Relaxed structures: amorphous SiO2/HfO2 with an oxide layer of 75% Dy and 25% V

Each slab has the added oxide between SiO2 below and HfO2 above. Learned potentials melted, quenched and relaxed it. DFT then relaxed only its middle, for up to 12 steps.

A slab (Dy6Hf24O110Si24V2), relaxed in r2SCAN:
166
Lattice="10.5 0 0 0 10.5 0 0 0 30" pbc="T T F"
O 3.78 10.468 5.481
O 1.109 0.936 5.559
O 6.567 9.819 5.74
O 9.047 0.356 5.77
O 8.426 7.992 5.898
Si 2.573 0.771 6.24
Si 8.095 9.594 6.272
Si 10.237 1.318 6.394
O 10.096 2.97 6.405
O 6.473 6.124 6.396
Si 5.128 10.182 6.405
O 3.135 2.263 6.579
O 8.878 5.301 6.644
Si 7.968 6.648 6.754
O 5.051 3.951 6.924
O 5.435 1.147 7.087
O 4.681 8.892 7.29
Si 4.541 2.48 7.375
Si 9.962 4.317 7.367
Si 5.628 5.337 7.547
O 0.673 5.413 7.646
O 2.347 10.496 7.676
O 10.433 0.871 7.949
O 8.275 9.634 7.884
O 2.32 7.533 8.065
O 4.578 6.407 8.155
O 7.896 7.128 8.323
Si 3.906 7.888 8.304
Si 0.96 6.769 8.54
O 10.276 7.886 8.528
O 6.603 4.826 8.746
Si 1.273 0.52 8.78
O 9.624 3.639 8.814
Si 8.754 8.41 8.836
O 4.354 2.448 8.981
O 1.752 2.034 9.209
O 4.234 8.4 9.815
Si 3.074 2.482 10.039
O 1.333 6.161 9.999
O 1.268 10.113 10.088
Si 6.714 4.677 10.321
Si 9.463 3.344 10.374
O 8.432 8.741 10.371
O 7.925 3.686 10.78
O 2.562 3.871 10.803
O 9.798 1.841 10.87
O 3.309 1.185 11.039
O 5.257 4.272 10.954
Si 1.408 5.011 11.128
O 10.448 4.286 11.232
O 6.795 6.074 11.198
Si 2.215 0.01 11.395
Si 4.139 8.236 11.429
O 4.216 6.645 11.844
O 2.794 9.078 11.832
O 10.085 7.56 11.944
Si 8.905 8.667 11.924
Si 5.429 5.559 12.035
Si 10.154 1.113 12.289
O 5.278 8.937 12.345
O 9.275 10.242 12.272
O 1.199 0.692 12.447
O 1.454 5.804 12.557
Si 0.277 6.762 13.199
O 7.942 8.459 13.189
O 5.886 4.812 13.36
O 9.609 1.895 13.579
O 9.7 5.835 14.03
Si 5.223 8.734 13.993
Dy 7.874 0.222 14.206
Dy 8.449 3.812 14.164
O 0.762 7.918 14.217
O 6.999 2.229 14.355
O 3.616 8.51 14.406
Dy 5.057 3.154 14.515
O 3.535 5.465 14.533
O 5.705 7.261 14.495
O 3.405 1.787 14.579
O 6.003 9.903 14.719
Dy 7.95 7.192 15.03
V 3.627 6.92 15.236
O 1.292 0.319 15.635
O 7.462 5.141 15.605
O 9.488 10.039 15.591
Si 2.562 1.356 15.844
O 9.72 3.381 15.933
Hf 0.58 8.77 16.01
O 2.084 6.98 16.276
Hf 10.234 1.514 16.393
O 1.744 2.646 16.532
O 4.996 3.896 16.513
O 9.771 7.29 16.52
Dy 0.328 5.241 16.587
O 4.5 6.869 16.746
O 3.377 0.654 17.042
Hf 6.112 5.508 17.03
O 7.168 7.345 17.116
O 8.284 0.912 17.29
O 1.462 8.709 17.985
Dy 3.503 3.557 18.065
O 1.869 5.186 18.317
Hf 2.966 7.195 18.261
O 10.455 1.267 18.359
O 9.83 5.591 18.484
Hf 8.581 7.206 18.497
O 5.004 1.829 18.667
O 7.135 5.093 18.676
O 4.483 5.516 18.744
O 9.376 9.088 18.719
O 4.223 8.853 18.814
V 8.594 0.505 18.877
Hf 3.535 0.364 18.966
O 2.523 2.214 19.457
O 7.09 10.258 19.502
O 8.123 2.002 19.664
O 7.133 7.36 19.936
Hf 0.629 5.52 20.026
O 1.929 7.182 20.014
Hf 0.596 8.893 19.951
O 1.941 10.394 20.148
Hf 0.764 1.751 20.181
Hf 6.181 1.8 20.186
Hf 5.885 5.513 20.174
Hf 5.752 8.784 20.189
O 9.937 0.148 20.64
O 0.023 3.628 20.574
O 5.264 3.609 20.649
O 9.944 7.133 20.573
O 4.853 0.186 20.681
O 4.744 7.12 20.761
O 0.778 1.876 22.302
O 6.031 1.876 22.307
O 0.781 5.372 22.3
O 6.03 5.377 22.308
O 0.78 8.873 22.302
O 6.034 8.873 22.306
O 3.506 1.878 22.504
O 8.751 1.877 22.495
O 3.504 5.379 22.502
O 8.753 5.379 22.495
O 3.503 8.88 22.503
O 8.755 8.877 22.496
Hf 4.619 0.129 22.795
Hf 9.868 0.129 22.783
Hf 4.62 3.63 22.792
Hf 9.868 3.628 22.781
Hf 4.617 7.13 22.794
Hf 9.87 7.128 22.782
Hf 2.032 1.877 23.888
Hf 7.285 1.875 23.889
Hf 2.031 5.375 23.888
Hf 7.287 5.378 23.889
Hf 2.03 8.877 23.889
Hf 7.287 8.874 23.889
O 0.739 0.127 24.257
O 3.179 0.128 24.319
O 5.993 0.127 24.264
O 8.434 0.126 24.311
O 0.738 3.628 24.256
O 3.18 3.628 24.316
O 5.992 3.63 24.265
O 8.432 3.628 24.308
O 0.738 7.128 24.257
O 3.178 7.128 24.317
O 5.991 7.132 24.264
O 8.435 7.126 24.312

A slab (Dy6Hf24O110Si24V2), relaxed in r2SCAN:
166
Lattice="10.5 0 0 0 10.5 0 0 0 29" pbc="T T F"
O 0.8 4.905 5.148
O 2.121 7.28 5.132
O 3.674 9.359 5.437
O 4.831 1.484 5.541
O 0.813 2.128 5.493
O 10.127 7.461 5.503
O 3.021 3.514 5.608
Si 0.868 6.426 5.715
O 6.137 9.443 5.772
Si 1.425 3.586 5.896
O 0.05 10.174 5.906
Si 4.831 10.38 6.015
Si 3.241 7.932 6.103
Si 4.372 2.923 6.297
O 5.405 4.219 6.281
O 4.287 6.705 6.288
O 6.742 6.724 6.524
Si 9.913 8.779 6.456
Si 0.687 0.964 6.643
O 8.355 8.876 6.686
Si 6.857 8.357 6.768
Si 5.452 5.758 6.895
O 1.055 6.288 7.334
O 2.126 0.716 7.385
O 1.073 3.748 7.471
O 2.691 8.242 7.621
O 4.603 10.493 7.608
O 4.023 2.496 7.84
O 10.264 1.556 7.867
O 0.096 8.623 7.918
Si 3.498 0.993 8.238
Si 1.317 7.613 8.224
O 6.269 8.581 8.254
O 5.309 5.519 8.501
Si 0.381 2.865 8.626
O 9.481 3.798 9.037
O 8.286 6.46 9.225
Si 7.073 7.631 9.5
O 3.473 0.779 9.787
O 1.357 7.683 9.847
O 1.338 2.809 9.898
Si 9.165 5.152 9.895
Si 5.344 5.276 10.077
O 0.243 5.533 10.326
O 6.032 3.934 10.51
O 6.013 6.789 10.487
O 7.635 8.764 10.454
O 7.524 0.995 10.6
O 3.922 5.451 10.826
Si 0.684 6.92 11.135
Si 8.057 10.133 11.189
O 9.682 10.062 11.176
Si 3.186 0.352 11.294
Dy 2.176 4.19 11.276
O 8.435 4.829 11.299
O 1.6 0.219 11.464
Dy 7.389 2.802 11.685
O 3.92 9.505 11.708
O 1.992 6.554 12.042
Si 0.179 0.326 12.143
O 3.475 1.812 12.1
O 10.05 7.21 12.23
Dy 4.287 7.42 12.153
O 10.104 1.869 12.343
O 7.667 10.058 12.781
O 0.806 4.323 13.034
O 5.92 2.29 13.149
Dy 7.954 6.025 13.135
O 6.44 7.731 13.065
Si 4.383 2.33 13.358
V 10.204 3.11 13.616
O 0.287 10.226 13.637
O 8.648 3.715 13.738
O 3.69 3.801 13.742
Si 6.826 9.121 13.79
O 6.002 5.219 13.917
Dy 1.085 6.327 14.138
O 3.584 6.411 14.062
O 5.41 9.866 14.074
O 2.773 9.602 14.411
Si 4.518 5.149 14.481
O 3.854 1.471 14.687
O 9.332 6.416 14.784
Si 1.216 9.767 14.864
Si 4.144 10.339 14.917
O 0.435 2.57 15.007
O 7.741 8.842 15.125
O 0.657 8.275 15.255
Dy 2.441 3.12 15.926
O 4.226 4.745 16.049
O 1.186 5.048 16.004
Hf 9.271 7.945 15.986
O 1.029 0.237 16.112
O 4.448 10.114 16.432
O 9.319 6.629 17.597
O 9.918 9.073 17.702
O 2.72 1.452 17.776
O 2.622 6.525 17.911
O 6.133 6.611 17.854
O 2.518 4.001 17.955
O 6.147 4.118 18
O 9.511 4.086 18.009
Hf 0.868 5.314 17.977
Hf 0.911 0.004 18.096
O 9.059 1.016 18.067
O 6.225 1.362 18.074
Hf 4.387 5.414 18.088
O 2.575 9.37 18.157
O 6.324 9.518 18.234
Hf 4.355 0.1 18.311
Hf 7.786 5.363 18.335
V 7.607 0.398 18.745
O 0.752 1.573 19.416
Hf 9.632 8.004 19.43
Hf 2.545 2.686 19.467
Hf 9.568 2.738 19.485
Hf 5.972 2.821 19.514
O 0.729 6.791 19.491
Hf 2.573 7.875 19.474
Hf 6.092 7.953 19.469
O 4.375 6.837 19.644
O 7.872 6.853 19.733
O 4.307 1.612 19.759
O 4.298 4.153 19.842
O 0.798 4.057 19.885
O 0.742 9.342 19.942
O 4.364 9.318 19.946
O 8.025 9.492 19.917
O 7.705 1.573 20.04
O 7.816 4.098 19.953
O 2.573 2.967 21.588
O 6.07 2.969 21.59
O 9.572 2.964 21.593
O 2.572 8.215 21.604
O 6.071 8.217 21.605
O 9.571 8.213 21.603
O 2.573 0.241 21.792
O 6.075 0.242 21.794
O 9.573 0.236 21.797
O 2.572 5.494 21.789
O 6.077 5.493 21.794
O 9.574 5.491 21.79
Hf 0.823 4.379 22.074
Hf 4.323 4.381 22.074
Hf 7.825 4.379 22.078
Hf 0.824 9.627 22.088
Hf 4.323 9.629 22.088
Hf 7.822 9.627 22.09
Hf 2.574 1.718 23.174
Hf 6.074 1.717 23.175
Hf 9.574 1.713 23.176
Hf 2.574 6.96 23.184
Hf 6.075 6.962 23.185
Hf 9.575 6.96 23.184
O 0.826 3.008 23.545
O 4.32 3.009 23.545
O 7.819 3.006 23.547
O 0.824 0.569 23.606
O 4.324 0.57 23.605
O 7.824 0.568 23.61
O 0.823 5.813 23.605
O 4.323 5.814 23.604
O 7.829 5.813 23.608
O 0.824 8.255 23.56
O 4.322 8.255 23.56
O 7.819 8.253 23.561

A slab (Dy6Hf24O110Si24V2), relaxed in r2SCAN:
166
Lattice="10.5 0 0 0 10.5 0 0 0 29" pbc="T T F"
O 8.537 1.519 5.047
O 7.318 6.586 5.149
O 7.627 9.33 5.084
O 8.149 4.062 5.322
O 9.685 7.836 5.279
O 0.241 3.421 5.39
O 1.026 5.926 5.553
Si 9.214 2.897 5.706
O 5.529 4.662 5.694
Si 8.112 7.9 5.714
Si 7.677 0.293 5.778
O 2.837 4.144 5.941
Si 7.079 5.138 5.884
Si 0.442 7.311 6.132
O 6.146 0.677 6.212
Si 1.261 4.443 6.191
O 1.574 8.473 6.398
Si 4.309 4.074 6.62
O 4.557 2.524 6.932
O 8.451 0.153 7.196
O 9.367 2.627 7.304
O 7.882 7.853 7.335
Si 5.653 1.527 7.531
O 7.405 5.312 7.476
O 10.353 6.924 7.583
O 3.285 7.091 7.696
O 0.984 4.418 7.811
Si 2.449 8.462 7.782
Si 8.473 1.536 8.064
O 7.002 2.208 8.134
O 4.376 4.827 8.054
O 3.362 9.729 8.129
Si 7.291 6.694 8.324
O 5.745 7.101 8.472
Si 4.351 6.326 8.63
O 5.238 0.681 8.808
Si 0.081 7.537 9.088
O 1.486 8.356 9.069
Si 0.291 4.597 9.294
Si 4.089 10.299 9.448
O 8.941 0.907 9.502
O 9.569 8.72 9.534
O 9.215 4.216 9.614
O 8.209 6.59 9.63
O 0.404 6.135 9.873
O 1.159 3.575 10.222
O 4.172 6.129 10.254
Si 8.816 9.961 10.259
O 3.239 0.787 10.419
O 6.563 4.903 10.371
O 4.691 9.146 10.399
Si 8.212 5.175 10.503
O 7.259 9.57 10.553
Si 5.495 5.865 11.164
Si 5.99 8.994 11.377
O 6.212 7.344 11.525
O 9.521 10.135 11.693
Si 1.38 3.343 11.789
Si 3.616 1.297 11.906
O 8.569 5.368 12.032
O 2.873 2.745 12.112
O 5.099 1.673 12.43
O 0.331 2.312 12.437
O 1.478 4.83 12.455
O 5.353 5.289 12.653
O 5.707 9.536 12.855
O 3.198 0.178 13.007
O 0.512 8.237 12.969
Si 9.823 9.299 13.039
Dy 7.349 6.574 13.427
O 3.102 7.032 13.473
O 8.484 8.603 13.646
Dy 4.832 3.463 13.738
V 2.21 5.676 13.791
Si 10.328 1.667 13.857
O 8.735 1.908 13.921
O 0.064 0.024 13.952
Dy 2.207 9.014 13.966
V 4.895 0.286 14.198
O 6.628 0.637 14.772
O 6.67 3.333 14.771
O 3.04 4.524 14.763
O 0.919 6.027 14.843
O 4.244 1.63 14.962
Si 7.54 2.019 15.01
O 0.61 2.382 15.05
O 4.36 9.538 15.219
O 6.639 7.175 15.258
Dy 7.322 9.068 15.582
O 1.777 8.543 16.044
Dy 0.997 4.047 16.207
Hf 0.307 7.253 16.41
O 8.171 1.857 16.498
O 9.708 5.415 16.484
O 9.224 8.446 16.512
Dy 3.384 8.943 17.515
O 1.889 6.205 17.64
O 7.113 9.665 17.789
O 2.098 0.332 17.924
O 2.318 3.476 17.949
O 4.698 0.169 18.018
O 10.246 3.408 18.063
O 4.552 6.965 18.144
O 4.786 3.472 18.155
Hf 8.856 1.87 18.335
Hf 9.024 5.284 18.316
O 9.775 0.031 18.37
Hf 3.482 1.723 18.45
Hf 3.587 5.202 18.426
O 10.17 7.122 18.374
O 7.622 6.705 18.582
Hf 8.745 8.697 18.595
O 7.739 3.821 18.706
O 2.078 8.665 19.345
O 7.276 1.526 19.523
Hf 6.092 10.343 19.494
Hf 5.972 7.176 19.642
Hf 0.937 10.482 19.579
Hf 6.094 3.3 19.658
Hf 1.022 3.444 19.703
Hf 1.147 6.969 19.718
O 2.167 1.763 19.985
O 2.344 5.226 19.999
O 5.141 5.232 20.045
O 4.817 1.701 20.101
O 10.138 1.854 20.117
O 10.173 5.183 20.069
O 4.801 8.79 20.093
O 7.345 8.764 20.079
O 10.185 8.762 20.193
O 6.049 0.002 21.761
O 0.804 3.487 21.784
O 6.051 3.492 21.763
O 0.802 6.991 21.786
O 6.049 6.996 21.765
O 0.804 10.494 21.785
O 3.522 3.494 21.967
O 8.777 3.488 21.971
O 3.52 6.995 21.963
O 8.777 6.992 21.974
O 3.52 10.495 21.965
O 8.776 10.491 21.969
Hf 4.639 1.745 22.246
Hf 4.638 5.245 22.247
Hf 4.637 8.746 22.244
Hf 9.894 1.74 22.266
Hf 9.891 5.24 22.268
Hf 9.892 8.743 22.268
Hf 2.058 3.491 23.366
Hf 7.299 3.49 23.352
Hf 2.059 6.993 23.366
Hf 7.3 6.993 23.353
Hf 2.059 10.493 23.366
Hf 7.3 10.494 23.35
O 0.763 1.744 23.743
O 6.007 1.749 23.722
O 0.762 5.242 23.742
O 6.006 5.247 23.72
O 0.763 8.744 23.743
O 6.007 8.752 23.715
O 3.208 1.742 23.783
O 8.449 1.739 23.785
O 3.206 5.244 23.781
O 8.446 5.24 23.784
O 3.207 8.743 23.782
O 8.447 8.743 23.786

A slab (Dy6Hf24O110Si24V2), relaxed in r2SCAN:
166
Lattice="10.5 0 0 0 10.5 0 0 0 29" pbc="T T F"
O 0.289 7.352 5.193
O 8.168 8.371 5.192
O 5.524 9.154 5.323
O 7.539 0.433 5.352
O 8.546 5.795 5.401
O 2.95 8.216 5.398
O 7.878 3.098 5.727
Si 9.219 7.242 5.726
Si 7.068 9.426 5.793
O 3.415 0.221 6.054
O 9.895 1.526 6.12
O 10.325 4.081 6.098
Si 1.636 7.568 6.12
Si 4.06 9.236 6.053
Si 8.265 1.59 6.229
O 1.94 2.366 6.247
Si 8.732 4.411 6.22
Si 0.412 2.685 6.663
O 2.099 6.208 6.893
Si 2.875 1.327 7.098
O 9.375 7.399 7.344
O 1.203 8.597 7.31
O 7.112 9.356 7.426
O 4.313 8.902 7.604
O 4.19 2.051 7.744
O 7.849 1.303 7.808
O 8.316 4.594 7.764
Si 10.303 8.498 8.107
O 9.588 9.929 8.057
O 1.874 0.763 8.288
O 0.317 2.795 8.292
O 5.764 4.244 8.293
O 3.12 4.274 8.318
Si 2.657 5.803 8.367
Si 8.041 10.284 8.393
Si 4.426 3.384 8.646
O 3.954 6.67 8.823
Si 7.28 4.326 8.982
Si 4.037 8.301 9.04
Si 0.938 1.696 9.332
O 1.476 5.791 9.487
O 10.456 7.948 9.639
O 2.656 8.801 9.733
O 7.799 2.994 9.758
O 5.152 8.962 9.998
O 7.768 10.146 9.972
O 10.03 1.276 10.095
O 7.314 5.516 10.067
O 4.455 3.136 10.225
O 2.01 2.179 10.462
Si 0.609 6.74 10.485
Si 8.934 2.358 10.727
O 4.135 0.732 11.136
O 7.584 7.825 11.145
Si 3.487 2.202 11.167
O 9.931 3.493 11.242
Si 6.796 6.399 11.334
Si 2.287 8.783 11.33
O 10.069 5.992 11.432
O 5.206 6.365 11.411
Si 7.594 9.391 11.413
Si 4.791 9.783 11.37
O 1.813 7.212 11.534
O 1.172 9.799 11.728
Dy 3.41 5.331 11.945
O 8.081 1.809 11.989
O 6.201 9.88 12.095
O 3.673 8.927 12.181
Si 10.373 4.609 12.292
O 3.566 3.079 12.497
O 8.611 9.917 12.613
O 1.396 4.496 12.7
O 7.326 5.917 12.803
Si 8.126 0.896 13.327
O 9.46 4.505 13.634
Dy 0.472 10.091 13.713
O 3.367 5.588 14.019
O 6.814 0.959 14.224
O 1.929 1.14 14.193
O 9.458 1.194 14.219
V 8.383 5.787 14.198
Dy 2.552 3.335 14.486
O 9.354 7.086 14.626
O 1.623 8.204 14.814
O 4.099 1.991 15.406
O 7.546 5.22 15.494
Hf 2.765 6.7 15.496
Hf 2.666 0.446 15.931
O 0.647 3.344 15.864
Hf 5.98 1.47 15.991
O 0.562 10.442 15.992
O 4.655 10.141 16.056
Hf 9.846 1.769 16.199
O 7.929 2.405 16.24
O 4.457 7.436 16.224
O 8.416 9.171 16.348
Dy 10.362 8.207 16.397
O 2.926 4.712 16.47
O 1.517 6.632 17.214
V 4.338 8.846 17.18
O 2.689 9.074 17.423
O 2.441 1.438 17.547
O 5.577 2.927 17.476
Hf 0.836 4.596 17.483
Dy 7.711 4.253 17.556
O 9.501 5.815 17.65
O 6.385 0.421 17.741
O 9.396 0.736 17.899
O 5.84 5.516 17.935
O 9.888 3.249 18.094
Hf 4.171 4.345 18.121
Hf 8.068 9.732 18.124
O 10.056 8.527 18.598
O 4.862 8.41 18.745
O 2.109 3.829 18.795
O 7.514 8.034 19.062
Dy 2.263 7.379 19.319
Hf 5.916 1.74 19.352
O 7.538 2.956 19.367
Hf 5.988 6.79 19.442
Hf 9.32 6.854 19.369
Hf 2.545 1.884 19.471
Hf 9.311 1.901 19.501
O 4.343 3.089 19.655
O 3.989 5.966 19.69
O 4.128 0.6 19.896
O 7.665 5.695 19.939
O 0.652 6.048 19.87
O 7.725 0.491 19.955
O 0.703 1.066 19.953
O 2.404 1.814 21.57
O 5.9 1.811 21.569
O 9.403 1.809 21.569
O 2.396 7.062 21.565
O 5.903 7.06 21.567
O 9.405 7.059 21.567
O 2.401 4.536 21.76
O 5.903 4.534 21.761
O 9.403 4.531 21.756
O 2.403 9.788 21.761
O 5.902 9.784 21.759
O 9.403 9.784 21.758
Hf 0.651 5.654 22.049
Hf 4.152 5.652 22.048
Hf 7.654 5.651 22.049
Hf 0.653 0.404 22.052
Hf 4.153 0.405 22.053
Hf 7.653 0.402 22.051
Hf 2.401 8.316 23.149
Hf 5.902 8.317 23.149
Hf 9.403 8.316 23.15
Hf 2.402 3.068 23.153
Hf 5.902 3.067 23.152
Hf 9.402 3.067 23.151
O 0.653 1.776 23.524
O 4.153 1.777 23.526
O 7.652 1.775 23.521
O 0.652 7.025 23.523
O 4.148 7.027 23.516
O 7.654 7.025 23.519
O 0.65 4.218 23.578
O 4.152 4.218 23.578
O 7.654 4.217 23.579
O 0.651 9.467 23.579
O 4.153 9.467 23.578
O 7.651 9.466 23.578

A slab (Dy6Hf24O110Si24V2), relaxed in r2SCAN:
166
Lattice="10.5 0 0 0 10.5 0 0 0 30" pbc="T T F"
O 8.62 4.161 5.488
O 0.747 5.16 5.646
O 5.714 4.137 5.681
O 2.702 7.331 5.774
O 5.277 7.773 5.96
O 3.892 2.138 6.108
O 7.341 6.293 6.097
Si 7.195 4.681 6.159
Si 10.064 4.243 6.308
O 3.81 9.864 6.285
O 3.202 4.806 6.397
Si 2.022 5.938 6.363
Si 4.367 3.67 6.531
Si 3.845 8.242 6.528
O 0.061 2.708 6.657
O 7.486 8.92 6.746
Si 6.628 7.547 6.814
O 9.301 0.423 6.927
Si 3.911 0.792 7.066
Si 8.727 9.537 7.578
O 7.202 4.192 7.697
O 1.394 6.51 7.746
O 9.757 8.275 7.66
Si 9.943 1.676 7.781
O 9.688 4.899 7.759
O 2.667 0.768 8.077
O 5.21 1.019 8.062
O 4.679 3.568 8.12
O 3.847 7.892 8.132
O 6.277 7.185 8.381
Si 0.535 7.675 8.466
Si 8.517 4.153 8.616
O 8.979 2.593 8.733
O 1.433 8.998 8.71
O 0.371 0.977 8.913
Si 5.148 2.332 9.049
O 8.257 10.079 9.028
Si 1.675 0.043 9.114
Si 4.896 7.31 9.239
O 6.442 2.83 9.913
O 8.288 5.105 9.862
O -0.001 7.096 9.874
O 4.097 6.096 9.977
O 4.158 1.825 10.222
O 5.483 8.142 10.504
O 2.209 0.081 10.594
Si 8.428 10.238 10.677
Si 3.37 0.936 11.319
O 7.619 1.038 11.307
O 1.759 5.821 11.349
O 7.831 8.847 11.265
O 9.917 10.237 11.322
Si 6.938 2.512 11.439
Si 8.282 5.231 11.443
Si 3.363 6.008 11.444
Si 0.4 6.714 11.39
Si 6.63 7.894 11.64
O 7.155 6.35 11.887
O 7.938 3.726 11.963
O 9.705 5.753 12.001
O 4.21 10.179 12.022
O 4.015 4.756 12.226
O 3.533 7.434 12.204
O 0.551 8.032 12.282
O 2.85 1.872 12.46
O 5.713 2.651 12.512
Si 10.48 9.524 12.728
Si 4.259 8.753 12.798
O 5.85 8.321 13.008
Si 4.751 3.752 13.273
O 1.111 10.32 13.523
O 9.223 9.27 13.725
Dy 2.867 0.774 14.3
O 5.66 4.727 14.272
O 3.735 9.024 14.29
O 3.808 3.085 14.425
O 5.287 0.523 14.67
O 7.889 1.787 15.229
Dy 7.345 5.779 15.198
V 6.315 1.358 15.712
O 7.212 7.91 15.695
Dy 9.057 9.217 15.752
Dy 5.234 8.941 15.882
O 0.267 7.702 16.135
Dy 4.293 4.242 16.161
O 8.897 4.603 16.311
O 2.822 1.079 16.559
O 5.87 2.72 16.59
O 2.922 8.69 16.648
O 2.761 5.896 16.723
V 1.854 7.425 16.733
O 9.561 0.605 16.819
O 5.948 5.585 16.791
O 6.479 0.026 16.868
Hf 8.749 2.688 16.954
O 10.312 2.579 18.236
Hf 2.924 0.396 18.298
O 1.538 7.32 18.438
O 7.834 4.045 18.537
O 4.572 9.473 18.497
O 7.856 1.591 18.568
O 4.303 4.203 18.552
Dy 9.571 5.504 18.584
O 4.667 1.462 18.695
Hf 6.176 5.35 18.741
O 8.157 9.554 18.716
O 1.034 9.993 18.713
Hf 9.736 0.464 18.82
O 1.094 4.702 18.808
Hf 6.286 0.268 18.994
Hf 2.814 5.674 19.118
O 7.575 6.7 19.143
O 4.728 6.709 19.188
O 2.445 1.923 19.694
O 9.951 7.202 19.952
Hf 4.402 2.853 20.136
Hf 0.818 3.113 20.065
Hf 7.962 2.875 20.241
Hf 8.238 8.254 20.205
Hf 4.329 8.362 20.221
Hf 1.055 8.463 20.16
O 6.265 1.676 20.538
O 9.725 1.759 20.471
O 6.147 4.277 20.574
O 9.592 4.358 20.583
O 2.65 7.109 20.566
O 6.241 9.299 20.57
O 2.806 9.663 20.614
O 2.801 4.294 20.672
O 9.805 9.608 20.676
O 0.976 3.165 22.295
O 4.475 3.171 22.292
O 7.983 3.165 22.294
O 0.979 8.414 22.302
O 4.478 8.419 22.3
O 7.987 8.414 22.303
O 0.975 0.442 22.497
O 4.477 0.444 22.492
O 7.979 0.441 22.496
O 0.978 5.693 22.495
O 4.479 5.697 22.487
O 7.98 5.694 22.492
Hf 2.728 4.582 22.776
Hf 6.228 4.584 22.775
Hf 9.729 4.58 22.78
Hf 2.725 9.831 22.785
Hf 6.227 9.832 22.784
Hf 9.729 9.829 22.788
Hf 0.976 1.92 23.882
Hf 4.476 1.92 23.876
Hf 7.977 1.918 23.881
Hf 0.979 7.166 23.887
Hf 4.48 7.167 23.882
Hf 7.982 7.165 23.886
O 6.225 3.214 24.246
O 2.727 0.774 24.307
O 6.225 0.774 24.305
O 9.725 0.772 24.311
O 2.725 3.215 24.251
O 9.726 3.214 24.256
O 2.732 6.02 24.304
O 6.229 6.021 24.303
O 9.728 6.019 24.308
O 2.727 8.463 24.258
O 6.23 8.463 24.256
O 9.732 8.461 24.265
